Relaxed structures from a DFT study of randomly placed Zr vacancies in ZrSi (Cmcm); 6.2 per 100 lattice sites, or 12% of the Zr sites

They can include metastable forms, forms that only their symmetry keeps from distorting, and reference structures, such as a clean host or a free molecule. Many lattices were held, and may come from another functional. Learned potentials proposed many of the starting structures, and made any amorphous part.

A periodic cell (96 Si and 84 Zr atoms), relaxed in PBEsol with the lattice free:
180
Lattice="13.1607 -4.9213 -0.0021 0.0037 0.0034 -14.812 5.6402 14.7635 -0.0047" pbc="T T T"
Si 11.289 -4.147 -13.888
Zr 7.527 -1.419 -13.884
Zr 11.285 -1.411 -13.903
Si 1.873 0.782 -13.904
Si 5.645 0.779 -13.9
Zr 1.884 3.521 -13.862
Zr 5.634 3.51 -13.875
Zr 9.396 3.53 -13.874
Zr 13.163 3.537 -13.894
Si 7.528 5.7 -13.854
Si 15.047 5.662 -13.876
Zr 15.039 8.407 -13.887
Zr 11.308 8.451 -13.905
Si 5.771 10.583 -13.91
Si 9.288 10.635 -13.943
Si 13.175 10.611 -13.893
Zr 5.634 13.335 -13.888
Zr 9.402 13.35 -13.892
Si 9.48 0.808 -13.827
Si 13.082 0.824 -13.819
Si 3.832 5.744 -13.841
Si 11.204 5.742 -13.799
Zr 16.945 6.321 -12.099
Si 9.304 9.058 -12.111
Zr 11.282 11.255 -12.062
Zr 13.17 -3.52 -12.022
Si 5.629 -0.782 -12.039
Si 9.42 -0.783 -12.038
Si 13.135 -0.775 -12.03
Zr 3.751 1.412 -12.043
Zr 7.491 1.408 -12.026
Zr 15.037 1.409 -12.042
Si 7.511 4.145 -12.044
Si 11.289 4.088 -12.034
Si 15.202 4.141 -12.008
Si 3.782 4.171 -12.033
Zr 13.202 6.324 -12.024
Si 13.172 9.045 -12.029
Si 16.923 9.038 -12.03
Si 5.55 9.063 -12.001
Zr 7.532 11.26 -12.013
Zr 15.036 11.251 -12.034
Si 7.523 13.967 -12.042
Si 13.089 0.829 -10.251
Si 11.2 5.709 -10.261
Si 11.265 -4.139 -10.152
Zr 7.521 -1.414 -10.2
Zr 11.272 -1.393 -10.154
Si 1.884 0.746 -10.156
Si 5.628 0.752 -10.165
Si 9.475 0.783 -10.222
Zr 1.877 3.494 -10.208
Zr 5.635 3.498 -10.191
Zr 9.393 3.516 -10.198
Zr 13.19 3.554 -10.16
Si 3.828 5.737 -10.233
Si 7.52 5.703 -10.249
Si 15.139 5.694 -10.157
Zr 11.264 8.434 -10.219
Zr 15.063 8.421 -10.167
Zr 7.486 8.465 -10.182
Si 5.553 10.639 -10.164
Si 9.422 10.605 -10.219
Si 13.165 10.621 -10.175
Zr 5.649 13.348 -10.188
Zr 9.401 13.35 -10.171
Zr 15.045 1.405 -8.363
Si 15.168 4.13 -8.382
Si 3.743 4.156 -8.367
Si 7.518 4.17 -8.361
Zr 13.126 6.294 -8.361
Si 5.547 9.031 -8.389
Si 9.393 9.039 -8.351
Zr 7.538 11.226 -8.374
Zr 9.4 -3.482 -8.318
Zr 13.16 -3.478 -8.324
Si 5.731 -0.804 -8.276
Si 9.292 -0.739 -8.263
Si 13.184 -0.718 -8.34
Zr 3.754 1.415 -8.319
Zr 7.525 1.427 -8.338
Zr 11.278 1.425 -8.326
Si 11.273 4.158 -8.331
Zr 5.649 6.317 -8.329
Zr 9.414 6.311 -8.334
Si 13.158 9.015 -8.331
Si 16.988 9.031 -8.273
Zr 11.27 11.234 -8.345
Si 7.433 13.942 -8.265
Si 5.561 10.615 -6.552
Si 11.296 -4.125 -6.483
Zr 11.299 -1.39 -6.491
Si 1.867 0.781 -6.478
Si 5.656 0.784 -6.487
Zr 1.895 3.521 -6.479
Zr 5.626 3.52 -6.498
Zr 9.389 3.528 -6.49
Zr 13.189 3.538 -6.502
Si 3.758 5.726 -6.499
Si 7.523 5.708 -6.487
Si 15.072 5.701 -6.516
Zr 3.777 8.432 -6.461
Zr 7.512 8.43 -6.493
Zr 11.266 8.43 -6.505
Zr 15.013 8.42 -6.483
Si 9.402 10.632 -6.497
Si 13.15 10.661 -6.478
Zr 9.412 13.344 -6.489
Si 9.481 0.822 -6.417
Si 13.103 0.816 -6.427
Si 11.368 5.722 -6.404
Si 5.728 -0.803 -4.697
Si 9.308 -0.814 -4.699
Si 17.01 9.017 -4.722
Zr 7.511 11.247 -4.671
Si 7.441 13.959 -4.69
Zr 13.173 -3.5 -4.629
Si 13.158 -0.77 -4.631
Zr 3.755 1.413 -4.637
Zr 7.498 1.422 -4.632
Zr 15.085 1.431 -4.627
Si 7.514 4.141 -4.63
Si 11.293 4.081 -4.63
Si 3.766 4.16 -4.621
Si 15.024 4.161 -4.649
Zr 16.954 6.316 -4.602
Zr 5.642 6.351 -4.627
Zr 9.376 6.35 -4.625
Si 13.153 9.003 -4.64
Si 5.655 9.105 -4.639
Si 9.406 9.083 -4.628
Zr 11.258 11.243 -4.616
Zr 15.042 11.236 -4.643
Si 9.51 0.779 -2.878
Si 11.352 5.725 -2.852
Si 11.275 -4.171 -2.803
Zr 3.768 -1.406 -2.809
Zr 7.525 -1.403 -2.783
Zr 11.285 -1.413 -2.783
Si 1.885 0.759 -2.781
Si 5.629 0.753 -2.793
Si 13.094 0.812 -2.833
Zr 1.892 3.512 -2.778
Zr 5.633 3.505 -2.76
Zr 9.385 3.514 -2.773
Zr 13.176 3.529 -2.772
Si 3.768 5.74 -2.752
Si 7.521 5.709 -2.76
Si 14.976 5.704 -2.821
Zr 7.52 8.423 -2.809
Zr 15.058 8.435 -2.786
Zr 3.775 8.458 -2.794
Zr 11.262 8.456 -2.769
Si 13.163 10.64 -2.798
Zr 5.631 13.349 -2.793
Si 5.772 10.629 -2.691
Si 9.297 10.621 -2.71
Zr 9.403 -3.483 -0.924
Zr 13.161 -3.48 -0.943
Si 5.629 -0.808 -0.932
Si 9.395 -0.726 -0.935
Si 13.179 -0.722 -0.925
Zr 3.753 1.429 -0.925
Zr 7.526 1.398 -0.943
Zr 11.282 1.436 -0.925
Zr 15.039 1.411 -0.904
Si 7.516 4.133 -0.901
Si 15.124 4.136 -0.894
Si 3.749 4.167 -0.895
Si 11.275 4.169 -0.922
Zr 5.665 6.335 -0.913
Zr 9.404 6.305 -0.916
Zr 13.155 6.311 -0.922
Zr 16.929 6.309 -0.912
Si 9.298 9.02 -0.876
Si 13.175 9.041 -0.95
Si 16.922 9.032 -0.934
Si 5.668 9.065 -0.887
Zr 11.288 11.23 -0.916
Si 7.521 13.938 -0.94

A periodic cell (96 Si and 84 Zr atoms), relaxed in PBEsol with the lattice free:
180
Lattice="-13.1839 4.9119 -0.0042 -3.7711 -9.8256 -11.0759 -3.7721 -9.8472 11.0954" pbc="T T T"
Si -5.798 -9.009 -10.138
Zr -13.205 -6.344 -10.137
Si -5.662 -10.584 -8.304
Zr -15.072 -8.447 -8.281
Zr -11.32 -8.437 -8.293
Zr -3.769 -8.431 -8.304
Si -15.068 -5.705 -8.304
Si -11.29 -5.731 -8.327
Si -7.537 -5.743 -8.332
Si -9.328 -9.041 -6.493
Si -5.747 -9.005 -6.511
Zr -16.941 -6.315 -6.478
Zr -13.181 -6.348 -6.474
Zr -9.419 -6.322 -6.452
Zr -5.661 -6.298 -6.467
Si -11.294 -4.12 -6.477
Si -7.54 -4.129 -6.472
Zr -7.523 -11.234 -6.413
Si -13.168 -9.091 -6.426
Si -17.051 -9.021 -6.374
Si -15.065 -4.103 -6.449
Si -3.693 -5.718 -4.683
Si -13.275 -0.823 -4.704
Zr -9.434 -13.319 -4.588
Si -16.993 -10.583 -4.591
Si -12.994 -10.633 -4.582
Si -9.58 -10.568 -4.606
Si -5.628 -10.578 -4.612
Zr -15.047 -8.444 -4.613
Zr -11.289 -8.429 -4.606
Zr -7.521 -8.418 -4.603
Zr -3.788 -8.437 -4.597
Si -15.059 -5.738 -4.625
Si -11.297 -5.699 -4.621
Si -7.527 -5.721 -4.605
Zr -13.171 -3.525 -4.603
Zr -9.412 -3.501 -4.589
Zr -5.667 -3.482 -4.616
Si -7.428 -13.913 -2.832
Zr -15.079 -11.247 -2.82
Zr -7.526 -11.219 -2.787
Zr -16.95 -6.321 -2.771
Zr -13.161 -6.336 -2.78
Zr -9.422 -6.323 -2.765
Si -15.064 -4.132 -2.772
Si -3.782 -4.149 -2.782
Zr -15.072 -1.411 -2.776
Zr -11.31 -1.434 -2.771
Zr -3.769 -1.4 -2.751
Si -13.173 0.741 -2.807
Si -15.093 -13.951 -2.734
Si -11.31 -13.919 -2.744
Zr -18.812 -11.234 -2.743
Si -16.904 -9.062 -2.712
Si -13.262 -9.072 -2.734
Si -9.328 -9.032 -2.71
Si -5.733 -9.032 -2.699
Zr -5.651 -6.298 -2.747
Si -11.314 -4.177 -2.733
Si -7.523 -4.149 -2.729
Zr -7.531 -1.404 -2.742
Si -11.259 -15.612 -0.971
Si -7.649 -15.537 -1.024
Si -9.499 -10.662 -0.998
Si -13.141 -10.647 -0.968
Zr -7.522 -18.255 -0.892
Si -15.081 -15.602 -0.891
Zr -9.413 -13.398 -0.927
Zr -5.656 -13.369 -0.895
Zr -16.978 -13.335 -0.921
Zr -13.21 -13.34 -0.909
Si -5.665 -10.662 -0.933
Si -16.824 -10.633 -0.868
Zr -11.338 -8.461 -0.917
Zr -3.741 -8.419 -0.921
Si -15.062 -5.744 -0.937
Si -3.77 -5.702 -0.914
Zr -13.195 -3.501 -0.905
Zr -9.427 -3.527 -0.905
Zr -5.649 -3.48 -0.904
Zr -1.874 -3.489 -0.931
Si -13.185 -0.777 -0.921
Si -9.419 -0.796 -0.913
Si -5.658 -0.733 -0.889
Si -1.899 -0.728 -0.912
Zr -11.331 1.417 -0.925
Si -11.222 -5.759 -0.842
Si -7.592 -5.751 -0.848
Si -13.326 -9.07 0.85
Si -9.34 -9.077 0.841
Si -5.744 -9.028 0.841
Zr -13.179 -16.202 0.926
Zr -9.391 -16.129 0.934
Si -11.327 -13.983 0.896
Si -7.538 -14.028 0.929
Si -18.84 -13.942 0.945
Si -15.077 -13.945 0.931
Zr -11.296 -11.257 0.899
Zr -7.559 -11.267 0.913
Zr -18.851 -11.231 0.887
Si -16.833 -9.039 0.883
Zr -13.217 -6.353 0.923
Zr -16.963 -6.328 0.925
Si -15.074 -4.142 0.918
Si -11.304 -4.14 0.934
Si -7.553 -4.125 0.935
Si -3.764 -4.127 0.937
Zr -15.069 -1.409 0.939
Zr -11.314 -1.409 0.937
Zr -7.526 -1.408 0.938
Zr -3.77 -1.401 0.936
Si -13.187 0.784 0.937
Si -9.361 0.765 0.899
Zr -13.188 3.517 0.915
Zr -5.615 -6.311 0.952
Si -5.517 0.737 1.005
Si -16.917 -10.613 2.721
Si -13.293 -10.638 2.666
Si -9.442 -10.614 2.743
Zr -11.308 -8.463 2.713
Si -11.227 -5.735 2.709
Si -7.633 -5.739 2.723
Si -7.44 -15.569 2.837
Zr -16.955 -13.351 2.777
Zr -13.168 -13.368 2.782
Zr -9.432 -13.358 2.766
Zr -5.652 -13.333 2.758
Si -5.65 -10.593 2.756
Zr -15.075 -8.424 2.811
Zr -7.535 -8.447 2.77
Zr -3.773 -8.418 2.765
Si -15.08 -5.714 2.775
Si -3.781 -5.671 2.821
Zr -13.211 -3.506 2.773
Zr -9.432 -3.519 2.769
Zr -5.65 -3.533 2.787
Zr -1.879 -3.487 2.79
Si -13.193 -0.762 2.81
Si -9.356 -0.796 2.829
Si -5.705 -0.807 2.843
Si -7.528 -13.96 4.622
Zr -15.04 -11.263 4.624
Zr -11.316 -11.238 4.615
Zr -7.547 -11.224 4.624
Si -16.999 -9.097 4.605
Si -13.172 -9.099 4.592
Si -9.434 -9.035 4.607
Si -5.653 -9.038 4.626
Zr -16.958 -6.352 4.632
Zr -13.191 -6.36 4.606
Zr -9.417 -6.319 4.633
Zr -5.677 -6.322 4.646
Si -11.325 -4.162 4.604
Si -7.538 -4.156 4.638
Si -15.088 -4.147 4.631
Zr -15.088 -1.421 4.642
Zr -11.322 -1.419 4.647
Si -3.669 -4.134 4.733
Zr -5.659 -13.337 6.48
Si -13.191 -10.602 6.495
Si -9.437 -10.582 6.498
Si -5.648 -10.603 6.505
Zr -7.563 -8.461 6.468
Zr -15.064 -8.45 6.45
Zr -11.312 -8.435 6.477
Zr -3.802 -8.432 6.495
Si -15.075 -5.721 6.479
Si -11.337 -5.718 6.466
Zr -9.456 -3.562 6.479
Zr -13.192 -3.504 6.473
Si -7.458 -5.742 6.556
Si -3.874 -5.729 6.555
Zr -16.965 -6.372 8.328
Zr -13.207 -6.326 8.331
Zr -9.465 -6.292 8.287
Si -15.088 -4.131 8.317
Si -13.109 -9.04 8.394
Si -9.43 -9.036 8.405
Si -5.735 -9.003 8.379
Si -15.08 -5.712 10.178

A periodic cell (96 Si and 84 Zr atoms), relaxed in PBEsol with the lattice free:
180
Lattice="-1.8739 14.755 -0.0026 0.0024 0.0029 -14.7814 -15.0508 -0.0077 0.0023" pbc="T T T"
Si -13.167 0.711 -13.876
Si -1.878 0.745 -13.893
Zr -13.166 3.464 -13.85
Zr -1.865 3.488 -13.871
Si -15.041 5.71 -13.869
Si -3.904 5.716 -13.863
Zr -15.056 8.439 -13.874
Zr -7.502 8.417 -13.874
Zr -3.731 8.447 -13.882
Si -13.165 10.633 -13.914
Si -9.494 10.636 -13.897
Si -5.634 10.604 -13.853
Si -1.793 10.642 -13.939
Zr -1.886 13.348 -13.852
Zr -5.619 13.353 -13.867
Si -9.3 0.763 -13.768
Si -5.728 0.819 -13.785
Zr -9.416 3.507 -13.842
Zr -5.638 3.543 -13.827
Si -11.214 5.723 -13.784
Si -7.481 5.701 -13.814
Zr -13.175 13.347 -13.849
Zr -9.385 13.353 -13.834
Si -13.058 9.049 -12.092
Si -9.473 9.049 -12.084
Zr -15.044 1.388 -12.021
Zr -11.328 1.372 -12.024
Zr -3.717 1.433 -12.019
Si -15.05 4.129 -12.016
Si -11.281 4.107 -12.008
Si -7.536 4.094 -12.009
Si -3.733 4.156 -12.033
Zr -13.208 6.317 -12.007
Zr -1.848 6.343 -12.025
Si -5.631 8.986 -12.014
Si -1.88 9.071 -12.028
Zr -15.052 11.211 -12.024
Zr -11.277 11.219 -12.001
Zr -7.498 11.231 -12.021
Zr -3.76 11.237 -12.024
Si -11.368 13.919 -11.954
Si -7.515 13.963 -12.019
Si -3.755 13.971 -12.019
Si -14.965 13.911 -11.947
Si -13.164 0.77 -10.16
Si -9.335 0.809 -10.226
Si -5.718 0.807 -10.232
Si -1.877 0.77 -10.161
Zr -13.174 3.506 -10.166
Zr -9.407 3.537 -10.162
Zr -5.628 3.534 -10.187
Zr -1.872 3.487 -10.163
Si -15.054 5.692 -10.158
Si -11.208 5.746 -10.246
Si -7.525 5.722 -10.249
Si -3.834 5.724 -10.239
Zr -15.031 8.424 -10.173
Zr -7.549 8.455 -10.157
Si -13.188 10.577 -10.164
Si -9.378 10.575 -10.17
Si -5.634 10.578 -10.162
Si -1.875 10.624 -10.17
Zr -9.378 13.325 -10.173
Zr -5.63 13.333 -10.168
Zr -1.898 13.334 -10.159
Zr -11.294 8.445 -10.142
Zr -3.745 8.431 -10.143
Zr -9.403 6.297 -8.364
Zr -11.273 11.241 -8.353
Si -14.952 13.931 -8.38
Si -11.383 13.97 -8.412
Zr -15.051 1.399 -8.301
Zr -11.285 1.405 -8.321
Zr -7.529 1.42 -8.328
Zr -3.758 1.429 -8.326
Si -15.045 4.13 -8.299
Si -11.293 4.163 -8.322
Si -7.516 4.163 -8.337
Si -3.746 4.166 -8.335
Zr -13.173 6.313 -8.325
Zr -5.633 6.314 -8.345
Zr -1.879 6.337 -8.323
Si -5.727 9.017 -8.257
Si -1.868 9.063 -8.319
Zr -15.042 11.227 -8.291
Zr -7.523 11.234 -8.304
Zr -3.762 11.244 -8.314
Si -7.502 13.993 -8.335
Si -3.758 13.975 -8.307
Si -13.065 9.047 -8.238
Si -9.403 9.07 -8.226
Si -13.168 0.714 -6.459
Si -9.402 0.751 -6.476
Si -5.64 0.79 -6.468
Zr -13.158 3.464 -6.461
Zr -9.398 3.5 -6.487
Zr -5.644 3.516 -6.467
Zr -1.882 3.487 -6.458
Si -15.049 5.713 -6.462
Si -3.754 5.711 -6.471
Si -11.283 5.765 -6.469
Si -7.537 5.759 -6.475
Zr -3.729 8.421 -6.461
Si -5.647 10.615 -6.466
Si -1.887 10.629 -6.461
Zr -5.622 13.345 -6.454
Zr -1.868 13.342 -6.469
Zr -13.181 13.354 -6.469
Zr -9.397 13.363 -6.51
Si -1.893 0.759 -6.442
Zr -15.064 8.439 -6.447
Si -13.048 10.659 -6.419
Si -9.533 10.657 -6.413
Si -5.721 9.033 -4.675
Si -9.388 9.082 -4.66
Zr -15.042 1.409 -4.609
Zr -11.281 1.384 -4.609
Zr -7.529 1.426 -4.615
Zr -3.768 1.434 -4.609
Si -15.037 4.136 -4.614
Si -11.277 4.137 -4.64
Si -7.536 4.176 -4.616
Si -3.754 4.171 -4.598
Zr -9.403 6.343 -4.582
Zr -5.631 6.328 -4.615
Zr -1.885 6.336 -4.6
Zr -13.17 6.358 -4.616
Si -13.083 9.076 -4.65
Si -1.887 9.077 -4.581
Zr -15.038 11.214 -4.644
Zr -7.525 11.234 -4.632
Zr -3.755 11.233 -4.6
Si -11.262 13.909 -4.619
Si -7.531 13.955 -4.635
Si -3.673 13.954 -4.556
Si -15.118 13.914 -4.544
Si -13.167 0.752 -2.757
Si -9.398 0.777 -2.765
Si -5.649 0.772 -2.764
Si -1.881 0.785 -2.772
Zr -13.138 3.501 -2.769
Zr -9.408 3.538 -2.756
Zr -5.651 3.503 -2.769
Zr -1.883 3.502 -2.763
Si -15.031 5.712 -2.761
Si -11.294 5.725 -2.769
Zr -15.036 8.442 -2.762
Zr -11.289 8.418 -2.76
Zr -3.761 8.43 -2.784
Zr -7.547 8.461 -2.784
Si -13.129 10.564 -2.757
Si -9.552 10.582 -2.772
Si -5.652 10.604 -2.78
Zr -13.127 13.309 -2.784
Zr -9.371 13.339 -2.757
Zr -5.669 13.333 -2.777
Si -7.442 5.749 -2.698
Si -3.856 5.73 -2.697
Si -1.804 10.668 -2.714
Si -1.869 9.047 -0.954
Si -15.107 13.896 -0.985
Si -3.671 13.938 -1.001
Zr -15.036 1.395 -0.94
Zr -11.271 1.399 -0.903
Zr -7.539 1.427 -0.913
Zr -3.765 1.419 -0.917
Si -15.033 4.129 -0.928
Si -11.294 4.144 -0.89
Si -7.513 4.17 -0.891
Si -3.774 4.158 -0.901
Zr -13.135 6.336 -0.897
Zr -9.422 6.325 -0.916
Zr -1.872 6.322 -0.927
Si -9.47 9.036 -0.878
Si -5.64 9.019 -0.933
Si -13.085 9.059 -0.878
Zr -7.508 11.229 -0.913
Zr -3.809 11.237 -0.914
Si -11.28 13.954 -0.907
Si -7.514 13.984 -0.893
